Relaxed point defects in Zr3SiO8 (I-42m)

Each is one defect in a periodic cell, named by the atoms that it adds and removes. Nearby atoms may have rearranged, and its site needn't be the most stable one. Unless it was free, the lattice is the bulk crystal's, which may come from another functional.

One interstitial C atom (CO64Si8Zr24), relaxed in r2SCAN with the lattice free:
97
Lattice="-10.0123 0.0677 0.1894 -9.9444 -9.9446 -0.0002 -20.2245 0.3351 10.8299" pbc="T T T"
Si -7.52 -7.434 0.007
Si -2.503 -2.417 0.007
Si -12.516 -7.366 0.137
Si -7.529 -2.408 0.106
Zr -15.014 -4.867 0.241
O -11.478 -8.404 0.916
O -8.479 -6.425 0.925
O -6.503 -3.434 0.929
O -3.512 -1.458 0.925
O -16.515 -8.412 1.007
O -11.47 -3.367 1.007
O -8.525 -1.412 0.995
O -13.489 -6.393 1.085
O -14.014 -8.974 1.785
O -19.048 -8.918 1.779
O -10.908 -5.868 1.785
O -9.055 -3.985 1.77
O -5.952 -0.882 1.77
O -10.964 -0.834 1.779
O -15.947 -5.828 1.895
O -14.054 -3.935 1.895
Zr -17.41 -9.783 2.666
Zr -14.93 -7.435 2.736
Zr -12.447 -4.952 2.736
Zr -10.099 -2.472 2.666
Zr -19.987 -7.426 2.798
Zr -17.485 -4.886 2.836
Zr -14.996 -2.397 2.836
Zr -12.456 0.105 2.798
O -16.599 -8.18 3.61
O -11.702 -3.283 3.61
O -13.574 -6.308 3.715
O -16.669 -3.213 3.719
O -8.65 -1.288 3.712
O -21.581 -8.245 3.808
O -18.569 -6.35 3.784
O -13.532 -1.313 3.784
O -18.87 -8.879 4.348
O -11.003 -1.012 4.348
O -24.188 -8.646 4.644
O -16.163 -5.717 4.579
O -21.181 -5.639 4.644
O -19.103 -3.736 4.613
O -14.165 -3.719 4.579
O -16.146 -0.779 4.613
Si -19.601 -0.281 5.081
Zr -17.556 -7.299 5.398
Si -15.113 -4.769 5.442
Zr -12.583 -2.326 5.398
Si -25.108 -9.715 5.5
Si -20.112 -4.719 5.5
Zr -17.477 -2.405 5.514
Zr -22.675 -7.152 5.604
C -21.241 -8.585 6.151
O -30.398 -9.373 6.328
O -19.127 -5.766 6.347
O -18.852 -1.03 6.329
O -14.116 -0.755 6.347
O -26.165 -8.78 6.394
O -16.086 -3.796 6.373
O -21.046 -3.662 6.394
O -24.147 -5.679 6.521
O -18.509 -3.288 7.205
O -16.594 -1.373 7.205
O -28.506 -8.131 7.258
O -23.647 -8.122 7.284
O -26.671 -6.272 7.293
O -21.704 -6.18 7.284
O -23.555 -3.155 7.293
O -21.696 -1.321 7.258
Zr -20.059 -2.288 8.078
Zr -17.594 0.177 8.078
Zr -25.095 -7.165 8.244
Zr -30.041 -7.095 8.177
Zr -22.662 -4.732 8.244
Zr -22.732 0.214 8.177
Zr -27.592 -4.762 8.278
Zr -25.065 -2.235 8.278
O -31.162 -8.61 9.016
O -19.296 -0.586 8.968
O -26.161 -8.676 9.093
O -21.151 -3.665 9.093
O -29.267 -5.498 9.189
O -24.289 -5.538 9.174
O -26.162 -3.665 9.227
O -24.328 -0.559 9.189
O -28.778 -8.027 9.93
O -21.799 -1.049 9.93
O -26.739 -6.095 9.978
O -23.731 -3.088 9.978
O -33.784 -7.994 10.116
O -31.777 -5.987 10.116
O -28.77 -3.04 10.053
O -26.787 -1.057 10.053
Zr -30.183 -9.588 10.698
Zr -35.193 -9.57 10.907
Zr -30.201 -4.578 10.908

One interstitial B atom (BO64Si8Zr24, net moment 1 μB), relaxed in r2SCAN with the lattice free:
97
Lattice="-10.0092 0.1045 0.2662 -9.9043 -9.9048 -0.0002 -20.2979 0.4881 11.0182" pbc="T T T"
Si -7.534 -7.323 0.076
Zr -9.905 -4.951 0.139
Si -12.507 -7.314 0.183
Si -7.542 -2.349 0.183
Zr -15.158 -9.603 0.317
O -11.519 -8.372 0.997
O -8.49 -6.366 1.012
O -11.321 -3.535 0.98
O -6.485 -3.337 0.997
O -13.43 -6.231 1.067
O -8.626 -1.427 1.067
O -3.832 -1.12 1.055
O -16.544 -8.218 1.207
O -10.903 -5.858 1.83
O -8.999 -3.954 1.83
O -13.996 -3.773 1.829
O -11.084 -0.861 1.829
O -19.077 -8.861 2.015
O -14.071 -8.747 1.979
O -15.9 -5.684 2.015
O -6.11 -0.786 1.979
Zr -12.452 -4.871 2.702
Zr -9.985 -2.405 2.702
Zr -17.47 -9.731 2.95
Zr -15.031 -7.291 2.95
Zr -15.033 -2.354 2.897
Zr -12.503 0.177 2.897
Zr -19.994 -7.321 2.991
Zr -17.44 -4.768 2.991
O -11.634 -3.223 3.628
O -13.494 -6.263 3.757
O -8.594 -1.363 3.757
O -21.652 -8.117 3.902
O -16.656 -8.105 3.867
O -18.526 -6.235 3.914
O -16.644 -3.109 3.903
O -13.596 -1.261 3.895
O -14.127 -3.718 4.535
O -11.139 -0.73 4.536
O -19.102 -8.652 4.68
O -16.109 -5.659 4.68
O -21.09 -5.667 4.753
O -19.095 -3.671 4.753
O -24.155 -8.521 4.903
O -16.241 -0.606 4.903
Zr -12.502 -2.355 5.363
Si -20.08 -4.682 5.626
Zr -22.556 -7.167 5.651
Zr -17.594 -2.205 5.651
Si -25.114 -9.552 5.76
Si -25.073 -4.576 5.781
Si -20.186 0.311 5.781
Zr -27.615 -7.051 5.851
O -21.092 -8.744 6.449
O -16.017 -3.67 6.449
O -19.071 -5.691 6.48
O -21.063 -3.699 6.521
O -24.059 -5.636 6.579
O -19.126 -0.702 6.579
O -14.196 -0.661 6.608
O -26.092 -8.574 6.691
O -21.634 -6.241 7.332
O -23.497 -3.136 7.268
O -18.521 -3.128 7.332
O -21.626 -1.265 7.268
O -23.482 -8.103 7.395
O -16.658 -1.279 7.395
O -28.547 -8.017 7.509
O -26.65 -6.119 7.509
Zr -25.023 -7.174 8.288
Zr -22.698 -4.738 8.272
Zr -24.953 -2.153 8.308
Zr -20.024 -2.064 8.272
Zr -22.609 0.191 8.308
Zr -17.587 0.261 8.288
Zr -30.058 -7.068 8.477
Zr -27.599 -4.608 8.477
O -24.375 -5.508 9.17
O -19.254 -0.386 9.17
O -26.238 -8.428 9.32
O -21.3 -3.462 9.285
O -31.208 -8.489 9.41
O -29.335 -5.331 9.366
O -26.178 -3.458 9.41
O -23.643 -3.352 9.847
O -21.41 -1.119 9.847
O -24.286 -0.476 9.763
O -28.848 -7.808 10.241
O -26.858 -5.819 10.241
O -31.811 -5.855 10.287
O -28.811 -2.856 10.287
O -33.917 -7.76 10.414
Si -22.347 -2.415 10.447
O -26.906 -0.749 10.414
B -23.67 -1.092 10.89
Zr -25.244 -4.461 10.977
Zr -20.301 0.483 10.977
